Relaxed structures from a DFT study of Al(Me-amd)Cl adsorbed on Al-terminated θ-CuAl2(001)

They can include metastable forms and reference structures, such as a clean host or a free molecule. Learned potentials proposed many of the starting structures, and made any amorphous part.

A slab (Al65C4ClCu24H9N2), relaxed in rev-vdW-DF2 with the first 48 atoms held:
105
Lattice="12.0884 0 0 0 12.0884 0 0 0 25" pbc="T T F"
Al 3.979 0.957 6
Al 10.023 0.957 6
Al 0.957 2.065 6
Al 7.001 2.065 6
Al 5.088 3.979 6
Al 11.132 3.979 6
Al 2.065 5.088 6
Al 8.11 5.088 6
Al 3.979 7.001 6
Al 10.023 7.001 6
Al 0.957 8.11 6
Al 7.001 8.11 6
Al 5.088 10.023 6
Al 11.132 10.023 6
Al 2.065 11.132 6
Al 8.11 11.132 6
Cu 0 0 7.218
Cu 6.044 0 7.218
Cu 3.022 3.022 7.218
Cu 9.066 3.022 7.218
Cu 0 6.044 7.218
Cu 6.044 6.044 7.218
Cu 3.022 9.066 7.218
Cu 9.066 9.066 7.218
Al 2.065 0.957 8.435
Al 8.11 0.957 8.435
Al 5.088 2.065 8.435
Al 11.132 2.065 8.435
Al 0.957 3.979 8.435
Al 7.001 3.979 8.435
Al 3.979 5.088 8.435
Al 10.023 5.088 8.435
Al 2.065 7.001 8.435
Al 8.11 7.001 8.435
Al 5.088 8.11 8.435
Al 11.132 8.11 8.435
Al 0.957 10.023 8.435
Al 7.001 10.023 8.435
Al 3.979 11.132 8.435
Al 10.023 11.132 8.435
Cu 0 0 9.653
Cu 6.044 0 9.653
Cu 3.022 3.022 9.653
Cu 9.066 3.022 9.653
Cu 0 6.044 9.653
Cu 6.044 6.044 9.653
Cu 3.022 9.066 9.653
Cu 9.066 9.066 9.653
Al 3.958 0.931 10.789
Al 9.983 0.916 10.755
Al 6.948 2.087 10.776
Al 5.087 3.986 10.811
Al 11.16 3.957 10.834
Al 2.058 5.091 10.817
Al 8.104 5.136 10.807
Al 3.953 6.989 10.822
Al 10.032 7.004 10.838
Al 0.949 8.114 10.815
Al 6.992 8.13 10.812
Al 5.089 10.019 10.826
Al 2.054 11.139 10.838
Al 8.101 11.13 10.812
Al 0.957 2.051 10.933
Al 11.162 10.029 10.852
Cu 3.057 3.048 12.079
Cu 8.942 3.087 12.069
Cu 6.021 6.066 12.118
Cu 3.035 9.057 12.113
Cu 9.1 9.071 12.133
Cu 6.029 12.066 12.104
Cu 12.083 6.001 12.161
Cu 0.009 0.043 12.251
Al 10.867 2.122 13.003
Al 8.047 0.99 13.066
Al 5.107 2.057 13.093
Al 1.024 3.94 13.147
Al 6.892 3.976 13.107
Al 3.933 5.139 13.102
Al 9.907 5.175 13.061
Al 2.061 6.992 13.129
Al 8.08 7.033 13.141
Al 5.129 8.157 13.103
Al 11.238 8.177 13.091
Al 6.997 9.995 13.117
Al 3.913 11.166 13.083
Al 9.881 11.201 13.083
Al 2.238 1.057 13.226
Al 1.042 10.009 13.205
Al 0.005 0.33 14.767
N 11.318 2.142 14.861
C 0.615 2.8 14.918
N 1.516 1.576 14.975
H 9.417 1.884 15.701
H 10.018 3.555 15.815
C 10.314 2.495 15.881
H 3.021 0.525 15.99
H 3.245 2.29 16.019
H 0.08 4.592 15.999
C 2.492 1.486 16.078
C 0.777 3.746 16.098
H 1.793 4.169 16.107
Cl 11.681 11.267 16.531
H 10.666 2.278 16.901
H 2.008 1.514 17.065
H 0.598 3.268 17.076

A slab (Al65C4ClCu24H9N2), relaxed in rev-vdW-DF2 with the first 48 atoms held:
105
Lattice="12.0884 0 0 0 12.0884 0 0 0 25" pbc="T T F"
Al 3.979 0.957 6
Al 10.023 0.957 6
Al 0.957 2.065 6
Al 7.001 2.065 6
Al 5.088 3.979 6
Al 11.132 3.979 6
Al 2.065 5.088 6
Al 8.11 5.088 6
Al 3.979 7.001 6
Al 10.023 7.001 6
Al 0.957 8.11 6
Al 7.001 8.11 6
Al 5.088 10.023 6
Al 11.132 10.023 6
Al 2.065 11.132 6
Al 8.11 11.132 6
Cu 0 0 7.218
Cu 6.044 0 7.218
Cu 3.022 3.022 7.218
Cu 9.066 3.022 7.218
Cu 0 6.044 7.218
Cu 6.044 6.044 7.218
Cu 3.022 9.066 7.218
Cu 9.066 9.066 7.218
Al 2.065 0.957 8.435
Al 8.11 0.957 8.435
Al 5.088 2.065 8.435
Al 11.132 2.065 8.435
Al 0.957 3.979 8.435
Al 7.001 3.979 8.435
Al 3.979 5.088 8.435
Al 10.023 5.088 8.435
Al 2.065 7.001 8.435
Al 8.11 7.001 8.435
Al 5.088 8.11 8.435
Al 11.132 8.11 8.435
Al 0.957 10.023 8.435
Al 7.001 10.023 8.435
Al 3.979 11.132 8.435
Al 10.023 11.132 8.435
Cu 0 0 9.653
Cu 6.044 0 9.653
Cu 3.022 3.022 9.653
Cu 9.066 3.022 9.653
Cu 0 6.044 9.653
Cu 6.044 6.044 9.653
Cu 3.022 9.066 9.653
Cu 9.066 9.066 9.653
Al 3.99 0.922 10.807
Al 10.023 0.959 10.806
Al 0.959 2.063 10.84
Al 7.001 2.067 10.821
Al 5.114 3.948 10.796
Al 2.063 5.087 10.806
Al 8.109 5.113 10.794
Al 3.968 6.991 10.781
Al 9.998 7.002 10.794
Al 0.955 8.109 10.821
Al 11.162 9.997 10.796
Al 2.1 11.121 10.807
Al 8.12 11.143 10.781
Al 11.13 3.98 10.857
Al 6.977 8.133 10.936
Al 5.082 10.029 10.944
Cu 3.024 2.97 12.123
Cu 9.076 3.066 12.137
Cu 6.045 6.042 12.107
Cu 12.044 6.034 12.137
Cu 3.033 9.049 12.139
Cu 9.068 9.066 12.107
Cu 0.052 12.086 12.123
Cu 6.061 12.077 12.139
Al 2.279 0.744 13.042
Al 3.931 5.073 13.037
Al 10.037 11.18 13.037
Al 8.173 0.952 13.079
Al 5.131 2.084 13.115
Al 11.168 2.087 13.118
Al 0.935 3.942 13.118
Al 6.978 3.975 13.116
Al 9.779 5.332 13.053
Al 2.07 6.937 13.079
Al 11.135 8.132 13.116
Al 0.938 9.979 13.115
Al 4.945 7.936 13.234
Al 7.173 10.165 13.234
Al 7.904 7.206 13.458
Al 4.142 10.968 13.489
N 5.493 7.959 15.131
N 7.15 9.618 15.131
C 7.026 8.085 15.167
Al 5.245 9.863 15.547
H 5.221 5.899 15.662
H 9.21 9.892 15.664
H 3.801 6.953 15.868
H 8.154 11.311 15.869
C 4.894 6.908 15.975
C 8.2 10.218 15.976
H 7.468 6.399 16.445
C 7.624 7.487 16.433
H 8.712 7.645 16.445
H 5.138 7.051 17.037
H 8.057 9.974 17.038
H 7.201 7.909 17.362
Cl 4.936 10.171 17.651

A slab (Al65C4ClCu24H9N2), relaxed in rev-vdW-DF2 with the first 48 atoms held:
105
Lattice="12.0884 0 0 0 12.0884 0 0 0 25" pbc="T T F"
Al 3.979 0.957 6
Al 10.023 0.957 6
Al 0.957 2.065 6
Al 7.001 2.065 6
Al 5.088 3.979 6
Al 11.132 3.979 6
Al 2.065 5.088 6
Al 8.11 5.088 6
Al 3.979 7.001 6
Al 10.023 7.001 6
Al 0.957 8.11 6
Al 7.001 8.11 6
Al 5.088 10.023 6
Al 11.132 10.023 6
Al 2.065 11.132 6
Al 8.11 11.132 6
Cu 0 0 7.218
Cu 6.044 0 7.218
Cu 3.022 3.022 7.218
Cu 9.066 3.022 7.218
Cu 0 6.044 7.218
Cu 6.044 6.044 7.218
Cu 3.022 9.066 7.218
Cu 9.066 9.066 7.218
Al 2.065 0.957 8.435
Al 8.11 0.957 8.435
Al 5.088 2.065 8.435
Al 11.132 2.065 8.435
Al 0.957 3.979 8.435
Al 7.001 3.979 8.435
Al 3.979 5.088 8.435
Al 10.023 5.088 8.435
Al 2.065 7.001 8.435
Al 8.11 7.001 8.435
Al 5.088 8.11 8.435
Al 11.132 8.11 8.435
Al 0.957 10.023 8.435
Al 7.001 10.023 8.435
Al 3.979 11.132 8.435
Al 10.023 11.132 8.435
Cu 0 0 9.653
Cu 6.044 0 9.653
Cu 3.022 3.022 9.653
Cu 9.066 3.022 9.653
Cu 0 6.044 9.653
Cu 6.044 6.044 9.653
Cu 3.022 9.066 9.653
Cu 9.066 9.066 9.653
Al 3.975 0.955 10.825
Al 10.03 0.957 10.811
Al 0.945 2.091 10.823
Al 6.976 2.086 10.789
Al 5.096 3.99 10.838
Al 11.136 3.986 10.817
Al 2.071 5.095 10.815
Al 10.001 6.972 10.834
Al 0.96 8.101 10.838
Al 6.961 8.148 10.757
Al 5.087 10.03 10.812
Al 11.181 10.028 10.807
Al 2.086 11.14 10.813
Al 8.131 11.184 10.776
Al 8.095 5.087 10.934
Al 3.985 6.971 10.852
Cu 0.022 0.023 12.118
Cu 6.022 0.014 12.103
Cu 3.013 3.009 12.113
Cu 9.092 2.986 12.079
Cu 3.027 9.033 12.133
Cu 9.131 9.189 12.068
Cu 12.045 6.049 12.161
Cu 6.087 6.034 12.251
Al 8.167 7.264 13.005
Al 2.113 0.914 13.103
Al 8.101 0.936 13.093
Al 5.123 2.13 13.082
Al 11.184 2.111 13.101
Al 0.949 3.984 13.129
Al 9.986 5.019 13.148
Al 2.132 6.896 13.092
Al 11.218 8.225 13.062
Al 5.157 8.25 13.084
Al 0.988 10.051 13.14
Al 7.034 10.084 13.067
Al 3.951 11.135 13.117
Al 10.019 11.24 13.107
Al 7.102 3.804 13.226
Al 3.963 5.005 13.203
Al 6.374 6.036 14.768
C 8.844 5.426 14.919
N 8.185 6.811 14.864
N 7.621 4.524 14.975
H 7.919 8.705 15.715
H 9.596 8.116 15.817
C 8.537 7.812 15.886
H 8.337 2.795 16.019
H 6.571 3.017 15.99
H 10.635 5.963 16
C 7.531 3.547 16.078
H 10.217 4.25 16.105
C 9.791 5.264 16.099
Cl 5.223 6.441 16.534
H 8.328 7.452 16.905
H 7.559 4.032 17.065
H 9.315 5.44 17.077

A slab (Al65C4ClCu24H9N2), relaxed in rev-vdW-DF2 with the first 48 atoms held:
105
Lattice="12.0884 0 0 0 12.0884 0 0 0 25" pbc="T T F"
Al 3.979 0.957 6
Al 10.023 0.957 6
Al 0.957 2.065 6
Al 7.001 2.065 6
Al 5.088 3.979 6
Al 11.132 3.979 6
Al 2.065 5.088 6
Al 8.11 5.088 6
Al 3.979 7.001 6
Al 10.023 7.001 6
Al 0.957 8.11 6
Al 7.001 8.11 6
Al 5.088 10.023 6
Al 11.132 10.023 6
Al 2.065 11.132 6
Al 8.11 11.132 6
Cu 0 0 7.218
Cu 6.044 0 7.218
Cu 3.022 3.022 7.218
Cu 9.066 3.022 7.218
Cu 0 6.044 7.218
Cu 6.044 6.044 7.218
Cu 3.022 9.066 7.218
Cu 9.066 9.066 7.218
Al 2.065 0.957 8.435
Al 8.11 0.957 8.435
Al 5.088 2.065 8.435
Al 11.132 2.065 8.435
Al 0.957 3.979 8.435
Al 7.001 3.979 8.435
Al 3.979 5.088 8.435
Al 10.023 5.088 8.435
Al 2.065 7.001 8.435
Al 8.11 7.001 8.435
Al 5.088 8.11 8.435
Al 11.132 8.11 8.435
Al 0.957 10.023 8.435
Al 7.001 10.023 8.435
Al 3.979 11.132 8.435
Al 10.023 11.132 8.435
Cu 0 0 9.653
Cu 6.044 0 9.653
Cu 3.022 3.022 9.653
Cu 9.066 3.022 9.653
Cu 0 6.044 9.653
Cu 6.044 6.044 9.653
Cu 3.022 9.066 9.653
Cu 9.066 9.066 9.653
Al 3.975 0.955 10.826
Al 10.031 0.957 10.811
Al 0.945 2.091 10.823
Al 6.976 2.086 10.789
Al 5.096 3.99 10.838
Al 11.136 3.986 10.817
Al 2.07 5.095 10.815
Al 10.002 6.973 10.834
Al 0.96 8.101 10.838
Al 6.96 8.149 10.756
Al 5.086 10.031 10.812
Al 11.181 10.029 10.807
Al 2.086 11.141 10.813
Al 8.131 11.184 10.776
Al 8.096 5.087 10.933
Al 3.985 6.971 10.852
Cu 0.022 0.023 12.118
Cu 6.022 0.015 12.103
Cu 3.013 3.009 12.113
Cu 9.092 2.986 12.079
Cu 3.027 9.033 12.133
Cu 9.131 9.19 12.069
Cu 12.045 6.049 12.161
Cu 6.087 6.034 12.25
Al 8.168 7.264 13.003
Al 2.113 0.915 13.104
Al 8.1 0.937 13.093
Al 5.122 2.13 13.082
Al 11.184 2.112 13.101
Al 0.949 3.984 13.13
Al 9.985 5.018 13.149
Al 2.131 6.896 13.091
Al 11.219 8.225 13.061
Al 5.157 8.251 13.083
Al 0.989 10.052 13.141
Al 7.034 10.085 13.066
Al 3.951 11.136 13.117
Al 10.019 11.241 13.107
Al 7.101 3.806 13.225
Al 3.962 5.005 13.203
Al 6.374 6.041 14.767
C 8.843 5.427 14.919
N 8.187 6.813 14.863
N 7.617 4.527 14.975
H 7.927 8.712 15.706
H 9.601 8.116 15.813
C 8.541 7.816 15.883
H 8.327 2.799 16.022
H 6.562 3.023 15.987
H 10.633 5.958 16.006
C 7.522 3.552 16.078
H 10.209 4.246 16.108
C 9.786 5.262 16.101
Cl 5.222 6.449 16.531
H 8.329 7.462 16.902
H 7.547 4.037 17.065
H 9.307 5.439 17.079

A slab (Al65C4ClCu24H9N2), relaxed in rev-vdW-DF2 with the first 48 atoms held:
105
Lattice="12.0884 0 0 0 12.0884 0 0 0 25" pbc="T T F"
Al 3.979 0.957 6
Al 10.023 0.957 6
Al 0.957 2.065 6
Al 7.001 2.065 6
Al 5.088 3.979 6
Al 11.132 3.979 6
Al 2.065 5.088 6
Al 8.11 5.088 6
Al 3.979 7.001 6
Al 10.023 7.001 6
Al 0.957 8.11 6
Al 7.001 8.11 6
Al 5.088 10.023 6
Al 11.132 10.023 6
Al 2.065 11.132 6
Al 8.11 11.132 6
Cu 0 0 7.218
Cu 6.044 0 7.218
Cu 3.022 3.022 7.218
Cu 9.066 3.022 7.218
Cu 0 6.044 7.218
Cu 6.044 6.044 7.218
Cu 3.022 9.066 7.218
Cu 9.066 9.066 7.218
Al 2.065 0.957 8.435
Al 8.11 0.957 8.435
Al 5.088 2.065 8.435
Al 11.132 2.065 8.435
Al 0.957 3.979 8.435
Al 7.001 3.979 8.435
Al 3.979 5.088 8.435
Al 10.023 5.088 8.435
Al 2.065 7.001 8.435
Al 8.11 7.001 8.435
Al 5.088 8.11 8.435
Al 11.132 8.11 8.435
Al 0.957 10.023 8.435
Al 7.001 10.023 8.435
Al 3.979 11.132 8.435
Al 10.023 11.132 8.435
Cu 0 0 9.653
Cu 6.044 0 9.653
Cu 3.022 3.022 9.653
Cu 9.066 3.022 9.653
Cu 0 6.044 9.653
Cu 6.044 6.044 9.653
Cu 3.022 9.066 9.653
Cu 9.066 9.066 9.653
Al 3.959 0.969 10.847
Al 0.945 2.073 10.777
Al 7 2.072 10.809
Al 5.111 3.977 10.777
Al 11.128 3.961 10.831
Al 2.075 5.073 10.84
Al 8.128 5.061 10.847
Al 3.983 6.981 10.816
Al 10.014 6.97 10.77
Al 0.925 8.123 10.819
Al 5.103 9.998 10.815
Al 11.115 10.037 10.84
Al 2.05 11.154 10.824
Al 8.108 11.153 10.808
Al 10.006 0.963 10.86
Al 7.015 8.089 10.856
Cu 9.07 2.995 12.044
Cu 5.969 0.01 12.1
Cu 0.011 6.001 12.134
Cu 3.006 9.065 12.124
Cu 9.057 9.062 12.131
Cu 12.022 0.053 12.189
Cu 3.071 3.026 12.151
Cu 6.127 5.999 12.183
Al 0.854 3.769 13.022
Al 8.352 6.859 13.031
Al 2.026 0.979 13.144
Al 5.322 2.322 13.06
Al 4.011 5.119 13.124
Al 2.121 6.948 13.087
Al 5.124 8.128 13.105
Al 11.124 8.066 13.126
Al 0.874 9.971 13.091
Al 6.951 10.027 13.116
Al 3.871 11.189 13.091
Al 9.884 11.209 13.069
Al 7.895 0.968 13.232
Al 10.897 2.054 13.438
Al 10.204 4.906 13.356
Al 7.373 4.07 13.484
C 9.838 4.047 15.21
N 10.255 2.558 15.258
N 8.292 3.964 15.264
Al 8.389 2.023 15.475
H 7.745 5.861 16.103
H 11.372 1.062 16.224
H 0.112 2.638 16.167
H 6.521 4.571 16.223
H 11.529 4.883 16.248
C 11.221 2.151 16.306
C 7.601 4.782 16.285
C 10.433 4.867 16.342
H 10.092 5.91 16.268
H 10.853 2.358 17.321
H 7.926 4.54 17.307
H 10.183 4.499 17.352
Cl 7.932 1.403 17.48
